Relaxed crystal structures

V7Co (Im-3m), relaxed in r2SCAN:
{"group": "Im-3m", "cell": {"a": 5.894}, "sites": [["V", "6b", 0, 0.5, 0.5], ["V", "8c", 0.25, 0.25, 0.25], ["Co", "2a", 0, 0, 0]]}

V7Ir (Im-3m), relaxed in r2SCAN:
{"group": "Im-3m", "cell": {"a": 5.957}, "sites": [["V", "6b", 0, 0.5, 0.5], ["V", "8c", 0.25, 0.25, 0.25], ["Ir", "2a", 0, 0, 0]]}
